Relaxed structures: amorphous Hf0.9Mg0.1O1.16N0.5 on 4H-SiC

The learned potential PET-MAD made the insulator by melting and quenching. DFT then relaxed each cell, the stacks only partly.

A cell of the glass alone (Hf36Mg4N20O46), relaxed in r2SCAN:
106
Lattice="10.901 0.287 -0.159 0.287 11.0246 0.1287 -0.159 0.1287 11.2611" pbc="T T T"
N 0.746 2.41 0.411
O 3.38 1.714 0.598
N 10.014 4.989 0.714
N 10.354 7.84 0.814
O 10.978 10.794 0.764
O 5.502 7.334 0.985
N 8.98 1.82 1.186
Hf 1.362 6.691 1.204
N 2.544 8.294 1.198
O 6.69 0.304 1.511
Hf 6.954 2.43 1.492
Hf 3.929 3.557 1.533
N 5.983 4.411 1.53
Hf 4.571 0.205 1.625
Mg 7.044 8.646 1.602
O 7.988 6.779 1.813
Mg 1.794 1.453 2.022
Hf 10.132 3.452 1.997
O 2.762 5.256 1.969
O 8.719 9.442 2.54
N 5.119 2.047 2.561
O 3.061 10.813 2.625
Hf 9.832 11.174 2.617
O 8.255 3.566 2.875
Hf 9.758 7.621 2.941
O 5.648 9.527 3.034
O 2.7 2.94 3.148
Hf 7.24 5.302 3.149
Hf 2.019 9.066 3.104
O 0.196 1.486 3.205
N 0.915 6.942 3.174
O 0.267 4.115 3.747
Hf 2.053 5.094 3.869
O 0.358 9.901 3.902
Mg 7.132 10.625 3.996
N 8.608 0.644 4.223
N 8.895 6.053 4.287
O 6.058 6.553 4.365
Hf 4.44 2.462 4.54
Hf 5.168 8.32 4.638
N 3.15 8.465 4.625
O 6.477 3.918 4.731
O 3.897 4.603 4.678
O 9.525 8.54 4.75
O 5.979 1.136 5.016
Hf 0.739 1.909 5.158
Hf 7.664 2.255 5.377
Hf 10.438 5.072 5.455
O 2.839 1.746 5.601
O 1.48 6.126 5.585
O 6.8 9.105 5.556
Hf 10.017 10.334 5.674
N 9.762 3.138 5.842
Hf 8.207 7.397 5.804
O 1.328 3.67 6.062
Hf 5.318 5.13 6.055
Hf 2.439 7.69 6.422
N 0.231 0.492 6.537
O 4.535 7.192 6.533
O 4.929 3.117 6.634
O 8.467 0.552 6.766
O 9.75 6.384 6.827
O 0.708 8.827 6.81
N 6.946 6.08 7.12
O 8.994 8.956 7.116
Hf 2.898 3.168 7.292
N 7.572 2.959 7.461
Mg 7.389 10.191 7.464
Hf 9.628 1.977 7.615
O 3.208 9.577 7.623
O 3.782 5.007 7.651
Hf 10.532 7.843 8.079
O 1.59 6.836 8.205
Hf 1.436 10.36 8.223
O 5.9 9.105 8.29
Hf 5.659 7.249 8.378
Hf 7.867 4.775 8.475
N 3.708 1.735 8.642
Hf 5.787 2.44 8.604
N 6.157 0.469 8.667
Hf 4.515 10.66 8.924
O 0.344 1.037 9.141
N 1.7 3.633 9.052
Hf 2.697 5.543 9.346
O 9.512 5.644 9.34
O 9.45 3.115 9.407
O 6.18 4.347 9.449
O 0.344 9.192 9.395
O 9.262 8.019 9.571
N 4.174 7.039 9.822
O 2.672 10.755 9.892
O 7.006 6.586 9.99
O 9.007 11.305 9.95
Hf 2.143 1.803 10.069
Hf 0.005 4.177 10.403
O 1.184 5.848 10.648
Hf 7.045 11.139 10.748
Hf 9.951 1.566 10.823
O 6.333 2.165 10.793
Hf 9.858 9.527 10.784
O 3.801 4.549 10.906
Hf 5.497 5.682 11.093
Hf 8.83 6.722 11.145
N 5.032 10.328 11.091
O 7.83 9.324 11.223
Hf 4.002 8.503 11.297

A cell of the glass alone (Hf36Mg4N20O46), relaxed in r2SCAN:
106
Lattice="11.0955 0.0308 0.1368 0.0308 10.8882 0.0469 0.1368 0.0469 11.0509" pbc="T T T"
O 2.593 1.856 0.161
O 1.858 4.67 0.211
O 3.078 9.938 0.193
O 5.164 0.717 0.313
Hf 7.992 10.232 0.277
O 4 6.786 0.422
Hf 10.739 8.387 0.442
O 8.203 4.076 0.73
O 1.349 7.199 0.684
O 6.292 9.041 0.803
Hf 9.288 2.234 0.88
O 4.378 4.433 0.98
O 10.836 3.707 1.095
Hf 1.375 0.355 1.174
Hf 4.395 2.474 1.177
N 9.918 6.449 1.212
N 8.957 8.959 1.501
O 6.625 6.378 1.572
Hf 0.61 5.417 1.665
N 0.387 9.595 1.745
Hf 4.64 9.798 1.728
N 8.497 0.645 1.9
O 6.197 2.599 2.092
Hf 4.128 6.141 2.34
Hf 7.053 4.426 2.414
Hf 8.4 7.252 2.446
O 0.409 1.439 2.535
O 2.907 10.786 2.557
O 3.29 2.343 2.897
O 2.356 5.525 2.858
N 3.997 8.145 2.885
Hf 9.748 10.119 3.061
Mg 1.779 9.087 3.313
N 5.61 10.831 3.279
O 8.402 3.103 3.425
Hf 7.211 1.311 3.476
O 5.329 4.924 3.479
Hf 1.342 2.695 3.81
N 0.187 4.446 3.751
N 8.078 5.643 3.823
Hf 3.939 0.779 4.081
O 0.917 7.405 4.08
N 8.951 8.384 4.232
O 0.086 9.92 4.454
Hf 9.447 4.346 4.744
N 8.672 0.4 4.76
O 5.771 2.265 4.811
O 6.336 8.098 4.78
O 2.994 9.855 4.837
Hf 1.666 5.677 4.928
O 2.815 3.771 4.98
Hf 4.359 8.265 4.954
Hf 4.669 4.533 5.361
N 3.645 6.358 5.444
N 0.934 1.753 5.511
Hf 7.604 6.656 5.644
Hf 7.772 9.582 5.58
Hf 10.771 8.164 5.655
Hf 10.538 0.449 6.015
N 3.583 1.182 6.105
N 9.603 6.258 6.061
O 6.465 5.167 6.359
O 6.182 10.568 6.369
O 0.966 6.923 6.637
Hf 5.501 1.625 6.703
O 9.58 3.662 6.67
O 1.245 4.481 6.711
O 9.386 9.393 6.848
Hf 2.603 10.404 6.825
O 0.691 9.83 6.891
Hf 2.448 2.766 7.019
N 3.86 8.813 7.101
N 4.501 3.52 7.183
Mg 2.838 7.047 7.329
N 7.175 8.07 7.302
Hf 10.701 5.388 7.6
O 10.144 1.075 7.92
N 7.049 2.357 7.944
Hf 5.657 9.341 8.044
Hf 6.234 4.29 8.243
O 2.063 0.854 8.378
O 4.973 0.45 8.545
Hf 9.086 2.683 8.469
Hf 8.714 8.406 8.656
O 8.101 4.667 8.92
O 2.501 3.575 8.994
O 10.14 6.84 8.997
Mg 0.232 10.737 9.002
O 2.814 6.485 9.148
N 10.55 4.019 9.395
O 7.258 9.936 9.371
O 5.505 5.73 9.479
Hf 6.401 1.441 9.715
O 4.834 8.48 9.686
O 1.136 9.103 9.831
Mg 3.476 0.614 9.85
O 5.266 3.105 9.996
Hf 3.692 4.903 10.103
O 9.711 9.624 10.074
O 7.964 7.151 10.174
N 8.374 1.564 10.334
Hf 1.054 3.14 10.365
Hf 9.258 5.434 10.448
Hf 2.772 8.107 10.409
Hf 6.057 7.297 10.77
O 11.204 1.335 10.946

A cell of the glass alone (Hf36Mg4N20O46), relaxed in r2SCAN:
106
Lattice="11.2783 0.1096 0.1991 0.1096 11.7046 -0.0604 0.1991 -0.0604 11.2874" pbc="T T T"
O 3.647 7.405 0.056
Hf 5.45 6.16 0.217
Hf 9.85 3.494 0.375
Hf 11.227 0.453 0.56
O 0.783 7.782 0.561
O 6.761 10.552 0.745
O 10.079 5.513 1.006
Hf 7.552 8.646 0.985
Hf 3.047 0.648 1.306
O 8.221 3.086 1.314
O 1.59 10.764 1.379
N 5.27 4.567 1.527
Hf 4.103 8.963 1.481
N 3.005 2.709 1.731
O 2.111 5.64 1.658
N 5.773 7.773 1.783
O 9.835 11.426 1.826
N 9.348 8.224 1.898
N 10.888 2.365 1.966
N 4.23 10.862 2.391
Mg 1.135 7.187 2.536
O 6.978 1.347 2.628
Hf 6.264 11.264 2.556
Hf 6.781 3.667 2.689
O 7.591 5.492 2.748
Hf 9.1 1.51 2.775
Hf 3.545 4.487 2.757
N 2.806 8.405 2.942
Mg 9.319 6.427 3.105
Hf 9.577 9.886 3.133
Hf 1.118 2.511 3.157
O 1.873 0.729 3.406
N 7.525 9.944 3.353
Hf 2.072 10.389 3.398
O 0.304 9.426 3.632
Hf 6.214 6.755 3.654
O 5.043 3.432 3.905
O 8.3 3.041 4.018
O 4.219 6.184 3.966
O 1.987 4.2 4.067
N 11.101 6.607 4.265
O 9.599 0.434 4.458
O 7.967 7.293 4.686
Hf 3.531 7.95 4.823
O 5.512 8.313 4.841
N 11.12 3.018 4.959
O 6.517 5.284 5.136
O 3.069 9.998 5.128
Hf 0.422 4.863 5.232
O 9.45 9.431 5.208
Hf 11.135 8.235 5.58
Hf 7.295 9.257 5.561
Hf 9.296 3.03 5.681
Hf 5.334 3.849 5.878
O 1.864 7.479 5.931
O 5.881 10.918 5.861
Hf 9.908 11.337 6.256
O 6.056 2.129 6.414
N 9.559 4.904 6.396
O 0.254 9.963 6.434
Hf 7.78 6.128 6.502
Hf 4.088 10.645 6.819
O 8.779 1.529 6.924
O 3.844 4.582 6.866
O 8.165 10.722 6.878
O 0.907 5.039 7.185
N 7.332 8.003 7.195
Hf 6.713 0.544 7.345
O 10.774 7.419 7.377
O 4.163 8.799 7.43
O 6.425 4.714 7.587
N 2.518 11.623 7.805
Hf 1.429 6.979 7.938
O 10.604 0.292 8.132
Hf 0.931 10.552 8.26
Hf 10.351 5.265 8.417
N 5.171 11.555 8.443
O 8.495 6.087 8.636
Hf 4.522 4.813 8.721
O 3.124 6.461 8.929
O 1.879 8.741 8.973
Hf 9.341 1.588 9.099
Mg 7.601 4.376 9.171
Hf 7.483 7.804 9.202
N 7.494 0.806 9.345
N 3.973 2.865 9.254
Hf 3.432 0.969 9.36
O 5.593 6.761 9.414
Hf 4.214 8.383 9.389
N 9.526 3.681 9.458
N 0.365 6.152 9.675
O 6.141 9.235 9.834
O 0.336 10.517 10.228
Hf 6.24 11.377 10.216
O 6.096 4.299 10.3
O 9.01 8.526 10.463
O 3.703 4.862 10.768
O 2.036 0.876 10.92
N 10.184 1.514 10.866
O 3.697 9.757 10.881
Hf 2.189 6.12 11.019
Mg 1.716 9.435 11.053
N 4.787 0.949 11.222
O 7.524 6.767 11.205
Hf 4.666 3.081 11.262
Hf 10.403 7.222 11.388

A cell of the glass alone (Hf36Mg4N20O46), relaxed in r2SCAN:
106
Lattice="11.1106 -0.1416 -0.0411 -0.1416 11.27 0.2494 -0.0411 0.2494 10.8223" pbc="T T T"
O 3.318 7.406 0.153
Hf 9.731 8.747 0.277
N 3.592 2.173 0.463
N 8.948 6.738 0.832
Hf 2.606 0.376 0.929
Hf 4.632 4 0.863
O 9.356 1.761 1.008
Hf 1.567 6.852 1.143
Hf 6.945 7.434 1.237
O 5.57 9.046 1.192
Hf 10.037 3.944 1.311
N 0.252 8.354 1.413
N 0.269 0.041 1.484
N 8.193 9.2 1.497
O 7.962 3.728 1.557
O 5.569 5.754 1.685
O 2.982 4.808 1.928
O 0.076 5.645 1.935
Hf 6.856 10.604 1.918
Mg 1.805 3.291 2.248
O 5.19 0.23 2.454
N 2.598 10.067 2.516
N 10.996 2.812 2.845
O 5.356 3.428 2.76
Hf 10.163 0.944 2.887
Hf 9.665 6.732 2.888
O 8.183 0.298 3.012
Mg 7.034 4.766 2.96
Hf 0.73 9.691 2.993
O 2.818 1.829 3.074
O 7.573 6.865 3.097
O 2.342 7.043 3.053
Hf 4.126 5.991 3.218
O 4.832 7.821 3.535
O 9.282 4.849 3.666
Hf 4.922 1.745 3.762
Hf 4.111 9.816 3.768
O 6.383 9.638 3.966
O -0.04 7.894 4.094
N 0.334 11.274 4.438
O 5.866 5.582 4.535
Hf 10.493 3.518 4.736
Hf 2.11 1.035 4.836
Hf 6.5 7.678 4.806
N 3.985 0.136 4.905
O 9.566 1.581 4.956
O 3.23 5.519 5
Hf 1.571 7.032 4.982
O 2.64 8.843 5.08
O 9.216 9.781 5.134
Hf 7.522 10.862 5.174
N 6.53 1.37 5.309
O 0.627 5.224 5.32
O 1.18 2.765 5.433
O 8.55 7.007 5.384
N 4.041 2.888 5.695
Hf 5.151 4.553 6.148
O 5.025 7.735 6.235
Hf 2.231 4.238 6.306
Hf 10.472 10.941 6.265
O 7.068 9.126 6.39
Mg 8.484 5.385 6.619
Hf 4.853 1.061 6.743
Hf 7.923 2.102 6.725
O 9.526 3.594 6.692
O 6.961 4.015 6.72
O 1.355 0.391 6.799
Hf 8.869 8.353 6.813
O 10.841 8.999 6.873
N 8.694 0.056 6.988
Hf 3.4 8.708 6.96
N 1.961 7.041 7.158
O 3.862 5.035 7.57
O 7.612 6.82 7.719
N 3.994 10.518 7.748
O 10.134 5.895 7.971
O 1.294 3.956 8.086
Mg 6.156 8.053 8.057
N 6.451 1.399 8.177
O 3.647 1.867 8.392
Hf 0.341 7.8 8.414
Hf 10.349 3.944 8.693
O 4.313 7.841 8.672
Hf 2.312 11.159 8.749
O 1.758 9.25 8.832
Hf 3.008 6.372 9.009
O 9.197 2.134 9.058
N 9.537 8.267 9.1
Hf 7.648 11.145 9.105
O 6.331 9.689 9.28
Hf 8.48 6.521 9.626
Hf 2.143 3.073 9.767
N 1.468 1.075 9.926
Hf 5.032 1.507 9.887
O 1.141 6.629 9.907
N 8.969 4.541 10.058
O 3.354 4.774 10.132
O 6.602 7.124 10.148
O 9.422 10.862 10.135
Hf 4.501 9.196 10.312
O 5.906 3.37 10.384
Hf 10.667 1.137 10.546
Hf 7.844 2.919 10.648
N 3.708 11.051 10.592
N 0.339 3.509 10.673
O 6.918 0.819 10.788

A cell of the glass alone (Hf36Mg4N20O46), relaxed in r2SCAN:
106
Lattice="10.9232 0.3218 -0.2117 0.3218 11.0316 -0.0488 -0.2117 -0.0488 11.226" pbc="T T T"
O 10.794 7.893 -0.091
O 6.115 8.407 -0.093
O 4.547 10.612 -0.06
N 5.366 4.227 0.008
O 0.925 0.446 0.053
Hf 6.545 10.549 0.193
Hf 0.558 9.487 0.256
Hf 4.047 8.578 0.65
Hf 2.837 0.859 0.752
Hf 10.63 2.416 0.959
Hf 0.842 6.086 1.028
O 7.787 6.684 0.993
O 9.54 4.103 1.073
O 8.041 9.377 1.274
Hf 6.196 2.479 1.518
N 4.966 6.829 1.548
O 2.354 7.48 1.486
O 4.135 2.229 1.689
N 2.415 4.708 1.673
O 2.665 10.148 1.836
O 10.848 10.019 1.961
N 6.662 0.64 2.24
N 1.529 1.755 2.209
O 5.294 9.482 2.216
Hf 8.583 5.347 2.399
O 10.568 6.196 2.352
Hf 6.741 8.083 2.359
N 9.818 1.453 2.514
Hf 8.939 10.627 2.698
N 7.222 3.738 2.865
Hf 3.483 6.313 2.868
Hf 2.758 3.206 2.993
Hf 0.833 0.032 3.325
Mg 3.812 9.415 3.482
O 4.239 4.573 3.633
O 7.486 6.626 3.684
Hf 8.883 2.632 3.975
O 9.584 4.541 4.004
N 7.625 9.344 3.951
O 4.471 7.623 4.183
O 1.771 6.765 4.316
Hf 6.401 11.178 4.295
O 8.048 0.862 4.378
O 2.119 9.551 4.424
O 10.536 10.504 4.404
O 1.522 3.679 4.494
Hf 5.983 4.068 4.573
Hf 0.336 5.377 4.575
O 5.396 2.193 4.809
O 10.133 7.313 4.782
O 4.614 10.491 4.881
O 1.771 1.019 4.984
Hf 0.547 8.495 5.338
Hf 8.228 7.865 5.368
N 9.963 2.253 5.74
O 7.539 3.397 5.687
O 5.312 5.36 6.098
Hf 4.842 7.37 6.114
Hf 9.308 11.198 6.088
Hf 1.025 2.546 6.233
Hf 3.005 10.612 6.194
O 8.268 5.868 6.421
N 7.237 11.194 6.445
O 0.139 4.575 6.512
N 9.623 9.165 6.472
N 6.691 8.019 6.845
Mg 6.374 2.137 6.852
Hf 9.133 3.919 6.903
O 1.585 9.268 6.877
O 2.753 3.417 7.1
O 3.21 6.614 7.095
O 4.121 8.991 7.222
O 4.234 0.414 7.492
O 1.704 0.934 7.567
Hf 6.093 10.002 7.645
Hf 4.088 4.924 7.87
O 9.744 0.401 8.063
O 7.86 2.723 8.237
Hf 7.602 6.431 8.213
O 0.215 2.879 8.285
N 5.103 3.091 8.272
N 0.586 7.051 8.315
Hf 3.394 1.97 8.39
Hf 2.386 8.04 8.417
Hf 10.224 8.965 8.438
O 9.432 5.179 8.506
Hf 0.663 5.056 8.661
O 5.579 6.104 8.866
O 8.616 7.843 9.102
Hf 0.326 1.106 9.335
N 2.697 5.005 9.394
N 6.883 10.49 9.402
O 1.138 9.452 9.483
Hf 8.235 0.773 9.588
Hf 6.433 3.362 9.755
O 7.493 5.109 10.063
O 3.384 7.882 10.109
N 9.715 2.219 10.245
N 2.525 2.068 10.27
Mg 9.355 4.333 10.289
N 9.566 10.214 10.382
O 0.276 4.808 10.705
N 6.747 1.704 10.946
Hf 3.104 3.967 11.043
Hf 5.876 6.21 11.032
Mg 8.624 8.299 11.019

A cell of the glass alone (Hf36Mg4N20O46), relaxed in r2SCAN:
106
Lattice="11.2331 0.0331 -0.054 0.0331 10.9232 -0.1553 -0.054 -0.1553 11.0813" pbc="T T T"
O 8.294 1.067 0.058
O 5.867 1.756 0.146
Mg 2.375 7.208 0.096
N 0.505 0.156 0.169
N 9.542 9.678 0.251
N 6.751 9.475 0.563
Hf 10.66 6.003 0.76
Hf 5.367 7.926 0.828
Hf 10.009 0.706 1.041
O 4.016 3.318 1.025
N 7.7 4.016 0.984
Mg 5.428 0.124 1.127
N 8.776 6.779 1.12
Hf 2.276 10.636 1.097
Hf 2.047 3.198 1.324
O 3.679 7.013 1.63
O 0.336 4.298 1.665
Hf 8.375 8.734 1.685
Hf 6.075 2.968 1.83
O 4.117 9.91 1.853
N 1.842 1.484 2.292
Hf 7.685 5.478 2.516
O 6.605 7.477 2.487
O 0.764 6.682 2.611
O 1.421 9.808 2.749
N 5.747 4.698 2.823
O 5.293 1.27 2.942
Hf 3.997 5.551 2.911
O 10.093 0.674 3.094
O 2.426 4.332 3.051
O 9.998 8.786 3.08
O 7.522 2.602 3.441
O 7.546 9.772 3.466
N 9.493 4.87 3.616
Hf 0.423 4.938 3.696
Hf 0.607 8.322 3.778
Hf 4.29 10.719 3.803
Hf 0.909 0.824 3.952
O 4.721 8.839 4.315
Hf 9.266 10.2 4.447
O 7.349 6.298 4.629
Hf 6.742 8.203 4.599
Mg 6.038 2.214 4.749
O 0.124 2.657 4.688
Hf 8.988 2.954 4.69
O 4.005 6.234 4.793
O 11.13 6.74 4.953
N 2.609 0.381 5.058
O 0.064 10.103 5.1
Hf 9.203 6.263 5.409
O 1.889 8.277 5.494
O 5.332 0.494 5.622
O 4.41 3.083 5.551
O 1.488 4.869 5.566
N 8.713 8.485 5.571
O 9.164 1.046 5.652
O 7.373 2.986 6.126
O 9.843 4.259 6.127
Hf 3.872 7.991 6.118
Hf 3.576 4.856 6.239
O 5.871 8.399 6.492
Hf 3.526 1.614 6.618
Hf 0.573 3.173 6.681
Hf 1.502 10.094 6.752
Hf 0.871 6.659 6.905
O 1.353 1.265 7.153
N 3.545 9.741 7.236
Hf 5.766 10.418 7.331
O 2.599 3.381 7.424
O 5.237 5.122 7.383
N 2.99 6.553 7.425
N 9.764 6.614 7.365
Hf 9.293 8.688 7.576
Hf 8.931 1.067 7.704
O 0.317 8.493 7.72
N 7.761 10.288 7.664
Hf 6.347 3.406 7.895
O 0.595 4.937 8.008
N 10.459 2.59 8.143
N 4.847 1.493 8.166
Hf 9.724 4.735 8.231
N 10.178 10.629 8.616
O 1.617 10.443 8.817
O 7.606 2.015 8.852
N 7.736 4.59 8.863
Mg 1.917 4.19 9.184
Hf 4.52 5.878 9.289
O 8.325 8.077 9.293
O 5.575 9.972 9.271
Hf 3.512 9.628 9.376
Hf 0.374 1.23 9.482
O 4.981 3.869 9.52
Hf 7.734 10.071 10.016
O 4.08 7.828 10.074
Hf 0.031 9.194 10.123
Hf 4.268 2.126 10.155
O 2.011 2.528 10.248
Hf 7.92 6.228 10.226
N 9.838 4.882 10.289
O 2.841 5.419 10.256
Hf 8.548 3.041 10.489
N 6.004 6.312 10.707
O 0.293 7.192 10.825
O 2.046 8.946 10.816
O 3.564 0.243 10.886
O 10.404 2.196 10.923
